Relaxed crystal structures

Mg3B7O13Cl (F-43c), relaxed in r2SCAN:
{"group": "F-43c", "cell": {"a": 12.051}, "sites": [["Mg", "24c", 0, 0.25, 0.25], ["B", "24d", 0.25, 0, 0], ["B", "32e", 0.0804, 0.0804, 0.0804], ["O", "8a", 0, 0, 0], ["O", "96h", 0.0199, 0.098, 0.1808], ["Cl", "8b", 0.25, 0.25, 0.25]]}

Ni3B7O13Br (F-43c), relaxed in r2SCAN:
{"group": "F-43c", "cell": {"a": 11.988}, "sites": [["Ni", "24c", 0, 0.25, 0.25], ["B", "24d", 0.25, 0, 0], ["B", "32e", 0.0804, 0.0804, 0.0804], ["O", "8a", 0, 0, 0], ["O", "96h", 0.0179, 0.0984, 0.1802], ["Br", "8b", 0.25, 0.25, 0.25]]}

Cr3B7O13Br (F-43c), relaxed in r2SCAN:
{"group": "F-43c", "cell": {"a": 12.127}, "sites": [["Cr", "24c", 0, 0.25, 0.25], ["B", "24d", 0.25, 0, 0], ["B", "32e", 0.08, 0.08, 0.08], ["O", "8a", 0, 0, 0], ["O", "96h", 0.0189, 0.0965, 0.1797], ["Br", "8b", 0.25, 0.25, 0.25]]}

Cu3B7O13Br (F-43c), relaxed in r2SCAN:
{"group": "F-43c", "cell": {"a": 11.952}, "sites": [["Cu", "24c", 0, 0.25, 0.25], ["B", "24d", 0.25, 0, 0], ["B", "32e", 0.081, 0.081, 0.081], ["O", "8a", 0, 0, 0], ["O", "96h", 0.0172, 0.0991, 0.1803], ["Br", "8b", 0.25, 0.25, 0.25]]}

Rh3B7O13Br (F-43c), relaxed in r2SCAN:
{"group": "F-43c", "cell": {"a": 12.114}, "sites": [["Rh", "24c", 0, 0.25, 0.25], ["B", "24d", 0.25, 0, 0], ["B", "32e", 0.0793, 0.0793, 0.0793], ["O", "8a", 0, 0, 0], ["O", "96h", 0.0165, 0.0954, 0.1782], ["Br", "8b", 0.25, 0.25, 0.25]]}

Rh3B7O13Br (F-43c), relaxed in HSE06:
{"group": "F-43c", "cell": {"a": 12.092}, "sites": [["Rh", "24c", 0, 0.25, 0.25], ["B", "24d", 0.25, 0, 0], ["B", "32e", 0.0792, 0.0792, 0.0792], ["O", "8a", 0, 0, 0], ["O", "96h", 0.0168, 0.0955, 0.1784], ["Br", "8b", 0.25, 0.25, 0.25]]}

Co3B7O13Br (Cc), relaxed in r2SCAN:
{"group": "Cc", "cell": {"a": 14.731, "b": 8.533, "c": 8.56, "beta": 124.73}, "sites": [["Co", "4a", 0, 0.0155, 0], ["Co", "4a", 0.0067, 0.4785, 0.002], ["Co", "4a", 0.2271, 0.256, 0.9944], ["B", "4a", 0.1709, 0.2527, 0.5937], ["B", "4a", 0.1722, 0.2517, 0.2891], ["B", "4a", 0.2503, 0.0011, 0.2651], ["B", "4a", 0.2516, 0.499, 0.2679], ["B", "4a", 0.327, 0.4082, 0.5925], ["B", "4a", 0.3454, 0.0553, 0.6088], ["B", "4a", 0.4989, 0.2488, 0.7697], ["O", "4a", 0.0658, 0.3277, 0.4558], ["O", "4a", 0.0693, 0.1736, 0.2245], ["O", "4a", 0.1544, 0.0889, 0.6193], ["O", "4a", 0.1538, 0.4118, 0.2215], ["O", "4a", 0.2306, 0.334, 0.7727], ["O", "4a", 0.2316, 0.1672, 0.2276], ["O", "4a", 0.2424, 0.2634, 0.51], ["O", "4a", 0.2717, 0.467, 0.1216], ["O", "4a", 0.2734, 0.0382, 0.9547], ["O", "4a", 0.3483, 0.4493, 0.4533], ["O", "4a", 0.3505, 0.0411, 0.7739], ["O", "4a", 0.426, 0.3623, 0.7709], ["O", "4a", 0.4341, 0.1246, 0.6215], ["Br", "4a", 0.0104, 0.2432, 0.7959]]}

Ag3B7O13Cl (F-43c), relaxed in r2SCAN:
{"group": "F-43c", "cell": {"a": 12.34}, "sites": [["Ag", "24c", 0, 0.25, 0.25], ["B", "24d", 0.25, 0, 0], ["B", "32e", 0.079, 0.079, 0.079], ["O", "8a", 0, 0, 0], ["O", "96h", 0.0204, 0.092, 0.1783], ["Cl", "8b", 0.25, 0.25, 0.25]]}

Ag3B7O13Cl (F-43c), relaxed in HSE06:
{"group": "F-43c", "cell": {"a": 12.309}, "sites": [["Ag", "24c", 0, 0.25, 0.25], ["B", "24d", 0.25, 0, 0], ["B", "32e", 0.079, 0.079, 0.079], ["O", "8a", 0, 0, 0], ["O", "96h", 0.0207, 0.0924, 0.1787], ["Cl", "8b", 0.25, 0.25, 0.25]]}

Au3B7O13Cl (F-43c), relaxed in r2SCAN:
{"group": "F-43c", "cell": {"a": 12.389}, "sites": [["Au", "24c", 0, 0.25, 0.25], ["B", "24d", 0.25, 0, 0], ["B", "32e", 0.0789, 0.0789, 0.0789], ["O", "8a", 0, 0, 0], ["O", "96h", 0.0203, 0.0914, 0.178], ["Cl", "8b", 0.25, 0.25, 0.25]]}

Pd3B7O13Br (R3), relaxed in r2SCAN:
{"group": "R3", "cell": {"a": 8.619, "c": 21.504}, "sites": [["Pd", "9b", 0.0011, 0.5029, 0], ["Pd", "9b", 0.1678, 0.829, 0.8315], ["B", "3a", 0, 0, 0.424], ["B", "3a", 0, 0, 0.8994], ["B", "9b", 0.1654, 0.8321, 0.0841], ["B", "9b", 0.1664, 0.831, 0.5826], ["B", "9b", 0.2004, 0.0963, 0.0262], ["B", "9b", 0.2145, 0.1037, 0.5262], ["O", "3a", 0, 0, 0.0086], ["O", "3a", 0, 0, 0.5011], ["O", "9b", 0.0261, 0.7359, 0.5344], ["O", "9b", 0.037, 0.2874, 0.0353], ["O", "9b", 0.0953, 0.3487, 0.1448], ["O", "9b", 0.1137, 0.7474, 0.6429], ["O", "9b", 0.1407, 0.4586, 0.2491], ["O", "9b", 0.1435, 0.6894, 0.7523], ["O", "9b", 0.1606, 0.002, 0.8962], ["O", "9b", 0.1628, 0.1573, 0.4074], ["Br", "3a", 0, 0, 0.2713], ["Br", "3a", 0, 0, 0.725]]}

Ag3B7O13Br (F-43c), relaxed in r2SCAN:
{"group": "F-43c", "cell": {"a": 12.37}, "sites": [["Ag", "24c", 0, 0.25, 0.25], ["B", "24d", 0.25, 0, 0], ["B", "32e", 0.079, 0.079, 0.079], ["O", "8a", 0, 0, 0], ["O", "96h", 0.0206, 0.0917, 0.1783], ["Br", "8b", 0.25, 0.25, 0.25]]}
